Relaxed structures from a DFT study of these cases:
- Zn on In's site with added H near the interface of amorphous Al2O3 on bixbyite In2O3(001)
- Zn on In's site near the interface of amorphous Al2O3 on bixbyite In2O3(001)

They can include metastable forms and reference structures, such as a clean host or a free molecule. Learned potentials proposed many of the starting structures, and made any amorphous part.

A periodic cell (Al44In47O138Zn, charge +2, net moment 1 μB), relaxed in r2SCAN:
230
Lattice="10.1571 0 0 0 10.1571 0 0 0 26.5713" pbc="T T T"
O 6.694 4.147 0.06
O 2.116 4.544 0.159
O 3.905 9.37 0.315
In 0.189 4.963 1.017
In 2.641 7.746 0.985
In 0.221 9.819 1.079
In 7.957 2.732 1.173
In 2.761 2.783 1.192
In 5.313 5.427 1.185
In 7.633 7.736 1.191
In 5.269 0.515 1.296
O 9.329 1.246 2.086
O 1.225 6.428 2.12
O 6.337 9.093 2.146
O 4.269 3.99 2.197
O 4.009 6.766 2.316
O 1.731 9.155 2.417
O 3.678 1.317 2.55
O 8.825 4.167 2.485
O 6.775 6.303 2.505
O 9.102 8.659 2.477
O 6.538 1.733 2.591
O 1.415 3.638 2.603
In 2.7 5.224 3.314
In 7.855 0.127 3.35
In 10.036 2.693 3.687
In 5.538 7.729 3.677
In 0.507 7.75 3.668
In 4.956 2.664 3.767
In 2.689 0.144 4.006
In 7.818 5.22 4.053
O 4.031 8.709 4.748
O 1.388 1.71 4.824
O 6.484 3.663 4.826
O 9.132 6.805 4.803
O 8.792 1.273 4.875
O 3.696 4.127 4.889
O 1.76 6.347 4.861
O 6.82 9.179 4.854
O 6.355 6.427 5.237
O 1.279 9.107 5.217
O 4.137 1.322 5.275
O 9.244 4.028 5.256
In 0.194 0.499 6.239
In 2.729 2.696 6.229
In 7.819 2.692 6.24
In 5.258 4.888 6.245
In 0.194 5.575 6.221
In 2.708 7.762 6.216
In 7.79 7.775 6.216
In 5.265 9.956 6.214
O 6.384 1.347 7.186
O 1.308 4.038 7.193
O 4.131 6.425 7.196
O 9.22 9.124 7.195
O 3.679 9.194 7.538
O 1.756 1.276 7.58
O 6.843 4.117 7.565
O 8.768 6.357 7.559
O 1.374 6.804 7.639
O 6.451 8.738 7.632
O 9.152 1.744 7.682
O 4.068 3.65 7.669
In 7.793 0.153 8.42
In 2.708 5.222 8.442
In 4.904 7.78 8.745
In 0.559 2.714 8.782
In 5.611 2.686 8.775
In 9.99 7.754 8.762
In 2.713 0.151 9.1
In 7.809 5.241 9.096
O 6.459 6.808 9.849
O 4.05 1.721 9.926
O 9.193 3.716 9.912
O 1.357 8.738 9.88
O 6.848 1.279 9.955
O 1.72 4.134 9.991
O 3.691 6.357 9.952
O 8.749 9.161 9.957
O 6.418 4.049 10.305
O 4.117 9.132 10.313
O 1.276 1.329 10.352
O 9.239 6.384 10.356
In 5.22 0.525 11.319
In 2.678 2.684 11.316
In 7.831 2.725 11.301
Zn 0.157 4.91 11.259
In 5.278 5.579 11.272
In 2.704 7.777 11.256
In 7.76 7.757 11.301
In 0.148 9.956 11.303
O 4.17 4.008 12.156
O 6.305 9.115 12.226
O 1.217 6.35 12.253
O 9.199 1.322 12.359
O 6.445 1.81 12.637
O 8.812 4.123 12.627
O 6.815 6.35 12.627
O 1.388 3.623 12.743
O 4.026 6.847 12.673
O 9.126 8.7 12.69
O 1.716 9.134 12.657
O 3.627 1.292 12.841
In 2.722 5.227 13.322
In 7.686 0.123 13.415
In 4.915 2.729 13.842
In 10.017 2.716 13.849
In 0.486 7.679 13.755
In 5.495 7.739 13.915
In 7.849 5.232 14.127
In 2.561 0.062 14.259
O 3.835 4.298 14.806
O 7.031 8.89 14.826
O 8.99 6.931 15.01
O 4.153 9.053 15.009
O 1.058 1.387 15.075
O 6.648 3.574 15.072
O 8.665 1.1 15.19
O 5.816 1.216 15.19
O 2.094 6.324 15.182
O 9.241 4.021 15.349
O 6.154 6.175 15.26
O 1.053 8.882 15.446
Al 7.257 2.02 15.765
Al 7.965 8.082 15.996
Al 4.754 0.167 16.09
Al 10.104 0.196 16.072
Al 5.978 4.754 16.24
Al 3.004 4.961 16.248
O 3.337 1.199 16.307
O 1.575 3.856 16.353
Al 1.569 7.339 16.595
Al 1.886 2.095 16.721
Al 10.155 4.643 16.68
O 10.126 6.435 16.935
O 9.07 9.114 16.948
O 4.57 4.17 17.14
O 7.429 4.884 17.382
O 7.021 7.629 17.378
O 0.591 1.1 17.535
O 7.275 2.095 17.536
O 2.718 6.138 17.628
O 5.562 9.923 17.575
O 1.304 8.466 18.01
Al 7.957 3.489 18.433
O 9.748 3.986 18.356
Al 7.527 6.32 18.397
Al 9.719 8.347 18.45
O 2.366 2.856 18.501
Al 4.1 3.257 18.569
Al 5.827 8.354 18.568
Al 6.464 0.866 18.698
O 4.087 8.053 18.894
Al 0.722 0.814 19.295
Al 3.438 6.326 19.34
Al 2.523 8.758 19.256
O 4.951 1.86 19.356
O 6.138 6.63 19.39
O 8.855 7.015 19.421
Al 1.06 3.651 19.456
O 6.783 9.455 19.604
O 2.409 0.292 19.72
O 6.876 3.992 19.714
O 4.178 4.624 19.674
O 9.684 9.665 19.67
O 7.65 1.517 20.002
O 0.251 2.258 20.234
O 2.059 7.331 20.177
O 1.806 4.821 20.57
Al 5.862 5.362 20.607
Al 8.156 9.956 20.694
Al 3.901 1.047 20.755
Al 6.467 2.628 20.904
O 4.267 6.342 21.195
Al 8.447 6.848 21.245
O 3.052 2.474 21.505
Al 3.605 4.272 21.49
Al 1.476 6.35 21.516
O 5.527 1.25 21.707
Al 9.286 2.356 21.673
O 3.696 9.517 21.745
O 5.399 3.975 21.775
O 7.177 5.781 21.785
O 7.866 8.452 21.797
O 9.924 6.17 21.985
O 9.091 0.622 22.068
O 7.756 3.067 22.065
Al 3.941 7.759 22.182
O 0.191 3.437 22.625
O 2.31 7.348 22.772
O 1.449 0.945 22.942
Al 1.879 2.823 22.919
Al 6.826 4.266 23.087
O 2.766 4.507 23.051
Al 2.898 10.149 23.19
Al 6.963 8.355 23.35
Al 10.11 0.082 23.412
Al 5.696 1.193 23.449
Al 9.86 5.001 23.42
O 5.213 7.847 23.465
O 0.046 8.569 23.951
O 6.887 10.061 24
O 4.086 0.9 24.114
O 6.167 2.734 24.118
O 8.304 4.719 24.154
O 5.902 5.368 24.257
O 0.849 5.833 24.51
O 7.859 7.35 24.46
Al 1.708 7.635 24.514
O 2.515 9.268 24.619
O 1.74 3.005 24.69
O 9.482 1.063 24.808
Al 4.905 6.699 24.873
Al 2.461 4.795 24.953
O 3.178 6.686 25.266
Al 7.896 0.422 25.396
Al 7.413 5.714 25.387
Al 9.379 7.788 25.4
Al 0.505 2.19 25.613
O 4.28 4.386 25.576
Al 3.237 0.394 25.747
Al 5.534 3.027 25.729
O 6.016 6.826 26.311
O 0.877 8.023 26.288
O 8.565 9.196 26.326
O 6.869 1.394 26.416
O 4.272 1.892 26.47
O 8.79 6.349 26.546
O 1.613 1.082 26.555
O 9.665 3.237 26.56

A periodic cell (Al44In47O138Zn, charge +3), relaxed in r2SCAN:
230
Lattice="10.1571 0 0 0 10.1571 0 0 0 26.5713" pbc="T T T"
O 9.728 3.265 0.027
O 2.808 4.411 0.024
O 6.642 4.061 0.128
O 3.907 9.313 0.313
In 2.646 7.727 0.978
In 10.149 4.995 1.096
In 0.212 9.778 1.07
In 7.945 2.673 1.189
In 5.327 5.376 1.221
In 7.594 7.717 1.173
In 5.28 0.445 1.315
In 2.786 2.606 1.277
O 1.234 6.351 2.031
O 9.336 1.218 2.075
O 4.277 3.915 2.249
O 6.333 9.047 2.172
O 3.999 6.717 2.312
O 1.382 3.639 2.445
O 1.722 9.104 2.417
O 8.773 4.128 2.512
O 6.782 6.277 2.522
O 9.098 8.615 2.463
O 3.706 1.215 2.593
O 6.543 1.676 2.608
In 2.717 5.17 3.305
In 7.864 0.082 3.372
In 10.038 2.667 3.678
In 0.503 7.714 3.657
In 5.534 7.691 3.701
In 4.975 2.613 3.81
In 2.682 0.09 4.044
In 7.796 5.202 4.096
O 1.399 1.708 4.788
O 1.749 6.321 4.813
O 9.127 6.785 4.804
O 4.024 8.669 4.759
O 8.799 1.255 4.868
O 6.481 3.639 4.851
O 3.682 4.095 4.903
O 6.813 9.149 4.868
O 9.254 4.005 5.243
O 1.261 9.081 5.219
O 4.125 1.291 5.299
O 6.347 6.403 5.259
In 0.186 0.486 6.245
In 2.72 2.68 6.249
In 0.186 5.559 6.228
In 2.699 7.735 6.223
In 7.786 7.758 6.239
In 5.261 9.934 6.236
In 7.824 2.678 6.257
In 5.247 4.867 6.272
O 6.38 1.336 7.191
O 1.299 4.028 7.195
O 4.119 6.412 7.202
O 9.21 9.11 7.199
O 3.664 9.181 7.54
O 1.739 1.268 7.572
O 6.842 4.106 7.578
O 8.765 6.34 7.568
O 1.36 6.793 7.627
O 6.441 8.725 7.645
O 9.151 1.725 7.671
O 4.06 3.639 7.681
In 7.784 0.149 8.429
In 2.698 5.217 8.455
In 0.528 2.723 8.793
In 5.608 2.687 8.792
In 9.982 7.746 8.779
In 4.887 7.778 8.762
In 2.702 0.156 9.101
In 7.81 5.233 9.121
O 4.037 1.728 9.93
O 9.169 3.71 9.915
O 6.451 6.811 9.859
O 1.346 8.751 9.871
O 6.838 1.279 9.959
O 1.709 4.142 9.991
O 3.671 6.373 9.961
O 8.739 9.17 9.953
O 1.269 1.345 10.343
O 6.396 4.058 10.326
O 4.105 9.142 10.319
O 9.226 6.401 10.383
In 5.201 0.537 11.326
In 2.658 2.703 11.318
In 7.837 2.74 11.306
Zn 0.152 4.927 11.286
In 5.255 5.599 11.281
In 2.677 7.802 11.274
In 7.754 7.773 11.309
In 0.141 9.987 11.307
O 4.136 4.037 12.159
O 6.295 9.133 12.232
O 1.209 6.401 12.267
O 9.205 1.37 12.372
O 6.433 1.823 12.624
O 6.776 6.374 12.639
O 1.351 3.679 12.735
O 8.799 4.147 12.652
O 4.015 6.877 12.682
O 9.109 8.764 12.664
O 1.697 9.169 12.654
O 3.609 1.331 12.84
In 2.69 5.277 13.345
In 7.696 0.154 13.412
In 4.918 2.773 13.826
In 0.436 7.712 13.79
In 9.993 2.772 13.904
In 5.471 7.796 13.924
In 7.894 5.315 14.148
In 2.525 0.106 14.264
O 3.85 4.345 14.798
O 8.907 7.013 14.883
O 6.963 8.989 14.864
O 4.129 9.102 15.008
O 1.055 1.47 15.093
O 6.705 3.61 15.065
O 8.666 1.15 15.189
O 5.791 1.289 15.175
O 2.054 6.343 15.197
O 6.098 6.195 15.263
O 9.341 4.187 15.381
O 1.075 8.952 15.424
Al 7.251 2.038 15.779
Al 7.983 8.116 15.942
Al 4.737 0.225 16.074
Al 10.114 0.222 16.092
Al 5.995 4.754 16.243
O 3.326 1.252 16.307
Al 3.064 5.018 16.264
O 1.617 3.952 16.442
Al 1.677 7.402 16.627
Al 1.878 2.155 16.752
Al 0.057 4.824 16.767
O 9.097 9.104 16.919
O 4.601 4.134 17.131
O 0.135 6.564 17.219
O 7.008 7.649 17.328
O 7.442 4.906 17.366
O 0.575 1.145 17.537
O 7.308 2.128 17.546
O 5.619 10.009 17.52
O 2.995 6.293 17.553
O 1.402 8.602 17.971
Al 9.813 8.162 18.337
Al 7.993 3.532 18.425
O 9.763 4.015 18.381
Al 7.437 6.335 18.38
O 2.38 2.848 18.518
Al 5.843 8.456 18.475
Al 4.108 3.252 18.567
Al 6.506 0.901 18.699
O 4.153 8.243 18.937
O 5.928 6.543 19.236
Al 0.695 0.748 19.273
Al 3.747 6.444 19.268
Al 2.543 8.79 19.274
O 4.978 1.869 19.37
O 8.744 6.982 19.423
Al 1.053 3.61 19.474
O 6.811 9.46 19.562
O 9.707 9.546 19.622
O 6.892 3.982 19.715
O 4.161 4.616 19.678
O 2.394 0.314 19.757
O 7.68 1.505 20.037
O 2.142 7.278 20.085
O 0.23 2.205 20.215
O 1.776 4.74 20.64
Al 5.856 5.33 20.601
Al 8.201 9.899 20.645
Al 3.887 1.034 20.743
Al 6.448 2.611 20.903
O 4.33 6.373 21.18
Al 8.444 6.837 21.228
Al 3.57 4.239 21.441
Al 1.476 6.345 21.408
O 3.036 2.443 21.513
Al 9.23 2.321 21.622
O 5.504 1.237 21.711
O 7.166 5.782 21.748
O 3.677 9.508 21.749
O 5.378 3.962 21.77
O 7.857 8.439 21.783
O 9.108 0.584 22.047
O 9.933 6.173 21.959
O 7.711 3.031 22.107
Al 3.936 7.755 22.169
O 0.157 3.402 22.595
O 2.288 7.31 22.718
Al 1.847 2.803 22.899
O 1.447 0.951 23.006
O 2.809 4.461 23.044
Al 6.779 4.263 23.1
Al 2.9 10.149 23.186
Al 6.947 8.367 23.321
Al 10.101 0.082 23.407
Al 5.679 1.2 23.444
Al 9.842 4.977 23.367
O 5.202 7.862 23.468
O 0.054 8.567 23.95
O 6.881 10.069 23.99
O 4.08 0.884 24.132
O 8.301 4.722 24.138
O 6.086 2.744 24.161
O 5.907 5.367 24.273
O 0.833 5.795 24.509
O 7.858 7.383 24.451
Al 1.7 7.626 24.458
O 2.535 9.226 24.6
O 1.683 3.072 24.689
O 9.47 1.062 24.823
Al 2.426 4.836 24.777
Al 4.912 6.69 24.848
O 3.163 6.63 25.175
Al 7.394 5.764 25.303
Al 7.886 0.402 25.384
Al 9.379 7.799 25.39
Al 0.503 2.184 25.605
Al 3.252 0.335 25.733
Al 5.53 2.932 25.807
O 4.128 4.388 25.836
O 6.005 6.805 26.323
O 0.877 8.003 26.279
O 8.56 9.187 26.329
O 6.86 1.364 26.419
O 1.623 1.065 26.542
O 4.274 1.801 26.504
O 8.763 6.34 26.53

A periodic cell (Al44In47O138Zn, charge -1), relaxed in r2SCAN:
230
Lattice="10.1571 0 0 0 10.1571 0 0 0 26.5713" pbc="T T T"
O 6.481 4.029 0.122
O 1.949 4.513 0.24
O 3.874 9.473 0.34
In 2.667 7.769 0.947
In 7.869 2.695 1.12
In 0.083 4.958 1.08
In 7.6 7.757 1.143
In 0.207 9.835 1.065
In 2.701 2.797 1.23
In 5.28 0.575 1.253
In 5.343 5.438 1.255
O 9.309 1.246 2.087
O 1.196 6.443 2.13
O 6.305 9.1 2.129
O 4.194 4.038 2.224
O 4.003 6.797 2.326
O 1.717 9.174 2.404
O 3.653 1.345 2.542
O 8.732 4.141 2.475
O 6.789 6.342 2.519
O 9.072 8.664 2.461
O 6.495 1.744 2.621
O 1.358 3.645 2.667
In 7.823 0.127 3.333
In 2.653 5.25 3.324
In 9.973 2.68 3.692
In 0.479 7.767 3.656
In 5.516 7.765 3.678
In 4.91 2.685 3.774
In 2.658 0.161 4
In 7.786 5.23 4.067
O 1.348 1.711 4.83
O 6.441 3.683 4.828
O 9.099 6.818 4.792
O 3.996 8.728 4.753
O 8.741 1.278 4.866
O 3.654 4.143 4.905
O 1.725 6.367 4.873
O 6.786 9.193 4.851
O 6.313 6.442 5.234
O 1.246 9.119 5.206
O 4.094 1.338 5.275
O 9.205 4.039 5.252
In 0.155 0.504 6.246
In 2.681 2.711 6.246
In 0.153 5.593 6.232
In 2.668 7.782 6.232
In 7.754 7.783 6.226
In 5.225 9.974 6.222
In 7.777 2.707 6.25
In 5.218 4.906 6.264
O 6.335 1.371 7.181
O 1.262 4.054 7.195
O 4.089 6.445 7.201
O 9.184 9.119 7.181
O 8.725 6.356 7.539
O 3.638 9.217 7.542
O 1.716 1.292 7.588
O 9.121 1.733 7.638
O 6.801 4.138 7.563
O 1.332 6.823 7.644
O 6.406 8.759 7.623
O 4.025 3.668 7.676
In 7.756 0.177 8.418
In 2.66 5.238 8.468
In 0.49 2.736 8.805
In 5.575 2.717 8.8
In 4.862 7.8 8.767
In 9.942 7.765 8.79
In 2.674 0.174 9.121
In 7.804 5.242 9.126
O 6.418 6.831 9.831
O 6.794 1.294 9.947
O 4.01 1.743 9.932
O 9.103 3.67 9.859
O 1.327 8.761 9.88
O 8.723 9.225 9.939
O 1.686 4.143 9.999
O 3.64 6.388 9.96
O 6.365 4.074 10.311
O 9.201 6.432 10.335
O 4.079 9.153 10.324
O 1.249 1.356 10.355
In 5.194 0.542 11.331
In 2.649 2.712 11.339
In 7.824 2.749 11.292
Zn 0.119 4.928 11.277
In 5.249 5.616 11.282
In 2.652 7.794 11.298
In 7.748 7.774 11.279
In 0.119 9.998 11.309
O 4.151 4.035 12.158
O 6.289 9.136 12.223
O 1.216 6.408 12.306
O 9.185 1.367 12.38
O 6.437 1.828 12.632
O 8.808 4.144 12.622
O 6.796 6.372 12.606
O 9.095 8.767 12.649
O 4.02 6.877 12.683
O 1.679 9.191 12.658
O 3.635 1.303 12.843
O 1.416 3.617 12.8
In 2.698 5.257 13.346
In 7.678 0.137 13.42
In 4.924 2.759 13.832
In 0.407 7.706 13.771
In 10.012 2.765 13.88
In 5.512 7.754 13.914
In 7.901 5.308 14.117
In 2.56 0.069 14.265
O 3.87 4.319 14.802
O 8.926 6.982 14.877
O 6.97 8.974 14.881
O 4.152 9.047 15.005
O 1.062 1.411 15.082
O 6.723 3.584 15.068
O 8.677 1.119 15.204
O 5.795 1.262 15.205
O 2.107 6.288 15.235
O 6.141 6.183 15.257
O 9.34 4.153 15.355
O 1.102 8.893 15.438
Al 7.258 2.014 15.77
Al 7.989 8.07 15.933
Al 4.777 0.15 16.08
Al 10.127 0.178 16.075
Al 6.015 4.753 16.217
O 3.347 1.176 16.287
Al 3.061 4.958 16.26
O 1.619 3.881 16.42
Al 1.668 7.342 16.632
Al 1.907 2.092 16.711
Al 0.07 4.787 16.712
O 9.131 9.06 16.917
O 4.636 4.1 17.115
O 0.127 6.517 17.211
O 7.448 4.885 17.38
O 7.062 7.622 17.362
O 0.619 1.083 17.525
O 7.308 2.067 17.548
O 2.885 6.158 17.617
O 5.579 9.909 17.579
O 1.46 8.523 18.017
O 9.765 3.95 18.316
Al 9.862 8.125 18.342
Al 7.997 3.491 18.389
Al 7.571 6.323 18.388
O 2.444 2.772 18.475
Al 4.162 3.203 18.539
Al 5.856 8.316 18.561
Al 6.521 0.822 18.702
O 4.148 8.031 18.985
Al 0.75 0.7 19.256
Al 2.586 8.72 19.346
O 5.016 1.826 19.38
Al 1.087 3.58 19.353
Al 3.427 6.263 19.362
O 6.182 6.589 19.384
O 8.883 6.948 19.443
O 4.275 4.572 19.643
O 6.815 9.413 19.598
O 9.738 9.525 19.608
O 6.934 3.91 19.713
O 2.45 0.269 19.767
O 7.721 1.444 20.042
O 0.292 2.181 20.162
O 1.869 4.83 20.307
O 2.114 7.301 20.271
Al 5.937 5.308 20.585
Al 8.235 9.831 20.653
Al 3.929 1.017 20.762
Al 6.479 2.565 20.9
O 4.295 6.276 21.203
Al 8.559 6.781 21.242
Al 3.662 4.244 21.399
Al 9.248 2.264 21.543
O 3.095 2.472 21.512
Al 1.657 6.162 21.619
O 5.533 1.222 21.729
O 7.3 5.677 21.728
O 5.433 3.945 21.774
O 7.893 8.368 21.794
O 3.737 9.498 21.77
O 9.163 0.536 22.016
O 10.046 6.12 21.991
O 7.747 2.948 22.099
Al 3.988 7.724 22.189
O 0.14 3.387 22.494
O 2.51 4.676 22.724
Al 1.822 2.857 22.808
O 2.391 7.355 22.844
O 1.488 0.972 22.94
Al 6.926 4.238 23.073
Al 2.934 0.003 23.196
Al 6.942 8.294 23.337
Al 0 0.082 23.395
Al 9.948 4.955 23.39
Al 5.731 1.191 23.472
O 5.217 7.744 23.486
O 0.106 8.576 23.948
O 6.901 10.024 23.977
O 4.11 0.923 24.12
O 6.16 2.735 24.161
O 8.425 4.673 24.16
O 6.118 5.396 24.16
O 7.947 7.377 24.432
O 0.846 5.877 24.549
Al 1.753 7.706 24.528
O 1.654 3.142 24.591
O 2.497 9.353 24.649
O 9.489 1.058 24.779
Al 4.828 6.36 24.886
Al 2.328 4.865 25.12
O 4.112 4.587 25.31
Al 7.485 5.796 25.257
Al 7.923 0.356 25.374
O 3.132 6.813 25.43
Al 9.448 7.772 25.39
Al 0.467 2.254 25.572
Al 5.271 3.272 25.577
Al 3.23 0.475 25.746
O 6.019 6.737 26.282
O 0.877 8.076 26.316
O 8.609 9.149 26.302
O 4.221 2.01 26.43
O 1.593 1.172 26.522
O 6.94 1.178 26.515
O 8.789 6.342 26.538
O 9.584 3.227 26.552

A periodic cell (Al44In47O138Zn, charge +1), relaxed in r2SCAN:
230
Lattice="10.1571 0 0 0 10.1571 0 0 0 26.5713" pbc="T T T"
O 6.498 4.045 0.113
O 1.969 4.532 0.273
O 3.884 9.487 0.342
In 2.682 7.784 0.942
In 7.881 2.707 1.107
In 0.087 4.976 1.073
In 7.604 7.768 1.132
In 0.216 9.845 1.055
In 5.295 0.587 1.24
In 2.71 2.798 1.23
In 5.348 5.443 1.247
O 9.318 1.255 2.089
O 1.201 6.451 2.135
O 6.313 9.11 2.128
O 4.206 4.045 2.227
O 4.008 6.804 2.327
O 1.722 9.183 2.407
O 3.666 1.349 2.543
O 8.743 4.145 2.474
O 6.795 6.35 2.514
O 9.076 8.674 2.461
O 6.508 1.755 2.62
O 1.375 3.643 2.679
In 7.829 0.135 3.314
In 2.657 5.258 3.303
In 0.484 7.778 3.639
In 9.976 2.685 3.67
In 5.518 7.771 3.651
In 4.917 2.687 3.757
In 2.663 0.168 3.982
In 7.792 5.233 4.044
O 4.005 8.735 4.75
O 1.347 1.718 4.832
O 6.443 3.688 4.826
O 9.11 6.818 4.785
O 6.793 9.202 4.848
O 8.743 1.28 4.869
O 3.653 4.152 4.904
O 1.734 6.368 4.877
O 6.316 6.447 5.222
O 1.252 9.125 5.21
O 4.093 1.347 5.28
O 9.208 4.04 5.255
In 0.156 0.516 6.215
In 2.675 2.721 6.216
In 7.779 2.709 6.221
In 5.22 4.91 6.223
In 0.16 5.598 6.205
In 2.677 7.789 6.202
In 7.755 7.779 6.183
In 5.227 9.97 6.189
O 6.337 1.364 7.169
O 1.258 4.066 7.215
O 4.107 6.45 7.192
O 9.185 9.131 7.16
O 8.731 6.369 7.53
O 3.652 9.213 7.542
O 1.704 1.309 7.597
O 6.787 4.132 7.564
O 1.349 6.833 7.645
O 6.417 8.741 7.615
O 9.106 1.741 7.654
O 4.014 3.672 7.667
In 7.754 0.151 8.365
In 2.691 5.258 8.419
In 5.554 2.697 8.739
In 4.881 7.791 8.739
In 9.961 7.821 8.723
In 0.477 2.739 8.772
In 2.68 0.178 9.083
In 7.785 5.256 9.079
O 6.755 1.224 9.912
O 4.008 1.738 9.925
O 9.088 3.7 9.88
O 6.431 6.823 9.866
O 1.343 8.79 9.877
O 8.731 9.255 9.946
O 1.713 4.161 9.991
O 3.666 6.38 9.958
O 6.377 4.02 10.313
O 9.22 6.493 10.268
O 4.104 9.16 10.309
O 1.228 1.397 10.38
Zn 0.292 5.174 10.934
In 7.816 2.604 11.125
In 5.184 0.523 11.321
In 2.655 2.714 11.291
In 5.281 5.577 11.262
In 2.716 7.832 11.272
In 7.777 7.775 11.274
In 0.136 10 11.298
O 4.073 4.05 12.153
O 1.333 6.468 12.267
O 6.289 9.092 12.252
O 9.141 1.42 12.411
O 7.014 6.141 12.543
O 6.448 1.851 12.594
O 10.072 4.135 12.566
O 4.148 6.886 12.66
O 9.112 8.79 12.652
O 1.701 9.208 12.659
O 3.603 1.334 12.833
O 1.307 3.636 12.949
In 7.654 0.121 13.43
In 2.769 5.358 13.365
In 4.914 2.752 13.826
In 0.439 7.712 13.761
In 5.515 7.775 13.971
In 9.931 2.556 14.086
In 2.582 0.05 14.28
In 7.888 5.369 14.254
O 3.805 4.258 14.786
O 8.95 7.025 14.888
O 6.996 8.957 14.902
O 4.156 9.034 15.02
O 1.077 1.332 15.13
O 6.711 3.567 15.062
O 8.666 1.116 15.229
O 5.786 1.218 15.154
O 6.092 6.139 15.239
O 2.109 6.278 15.222
O 9.303 4.165 15.291
O 1.116 8.856 15.453
Al 7.209 1.983 15.791
Al 8.024 8.092 15.984
Al 4.775 0.136 16.103
Al 0.038 0.1 16.158
O 3.353 1.167 16.276
Al 6.003 4.73 16.259
Al 3.023 4.902 16.266
O 1.562 3.832 16.375
Al 0.034 4.755 16.717
Al 1.654 7.29 16.661
Al 1.927 2.072 16.775
O 9.145 9.055 16.973
O 4.608 4.069 17.102
O 0.098 6.476 17.192
O 7.457 4.857 17.372
O 7.067 7.579 17.354
O 7.261 2.055 17.543
O 0.644 1.056 17.568
O 2.828 6.096 17.614
O 5.593 9.879 17.573
O 1.457 8.483 18.027
O 9.747 3.902 18.292
Al 7.982 3.444 18.42
Al 7.595 6.296 18.406
Al 9.873 8.117 18.412
O 2.441 2.792 18.461
Al 4.167 3.195 18.566
Al 5.855 8.274 18.583
Al 6.498 0.799 18.725
O 4.134 7.976 18.948
Al 0.755 0.698 19.316
Al 2.606 8.713 19.35
O 4.997 1.797 19.365
Al 1.08 3.592 19.357
Al 3.324 6.2 19.387
O 6.21 6.585 19.392
O 8.903 6.931 19.459
O 6.811 9.394 19.606
O 9.744 9.523 19.639
O 6.919 3.916 19.711
O 4.274 4.562 19.654
O 2.461 0.265 19.763
O 7.71 1.45 20.01
O 0.302 2.199 20.182
O 1.856 4.901 20.226
O 2.104 7.329 20.299
Al 5.941 5.327 20.605
Al 8.227 9.836 20.673
Al 3.944 1.012 20.779
Al 6.505 2.573 20.917
O 4.296 6.266 21.211
Al 8.572 6.784 21.272
Al 3.712 4.242 21.43
O 3.112 2.483 21.506
Al 9.289 2.28 21.594
Al 1.664 6.171 21.644
O 5.555 1.228 21.727
O 7.311 5.68 21.736
O 5.461 3.946 21.786
O 7.901 8.374 21.803
O 3.751 9.502 21.768
O 9.17 0.547 22.019
O 10.057 6.12 22.011
O 7.776 2.961 22.095
Al 3.999 7.723 22.196
O 0.168 3.4 22.52
O 2.503 4.686 22.674
Al 1.848 2.867 22.822
O 1.499 0.981 22.933
O 2.407 7.361 22.86
Al 6.949 4.243 23.089
Al 2.941 0.001 23.199
Al 0.014 0.084 23.401
Al 9.966 4.964 23.416
Al 6.95 8.3 23.351
Al 5.742 1.193 23.477
O 5.226 7.748 23.491
O 0.117 8.579 23.949
O 6.912 10.03 23.979
O 4.117 0.933 24.113
O 6.177 2.74 24.157
O 8.439 4.674 24.173
O 6.131 5.4 24.166
O 7.958 7.377 24.438
Al 1.764 7.716 24.54
O 1.685 3.162 24.603
O 0.869 5.882 24.566
O 2.502 9.365 24.656
O 9.506 1.07 24.777
Al 4.842 6.374 24.888
Al 2.342 4.886 25.163
O 4.122 4.6 25.308
Al 7.495 5.796 25.269
Al 7.938 0.367 25.372
O 3.144 6.823 25.447
Al 9.456 7.781 25.393
Al 0.485 2.266 25.571
Al 5.284 3.284 25.57
Al 3.24 0.488 25.746
O 6.03 6.749 26.286
O 0.886 8.086 26.322
O 8.62 9.161 26.302
O 4.234 2.022 26.428
O 1.605 1.184 26.526
O 6.954 1.189 26.513
O 8.801 6.35 26.544
O 9.604 3.24 26.553
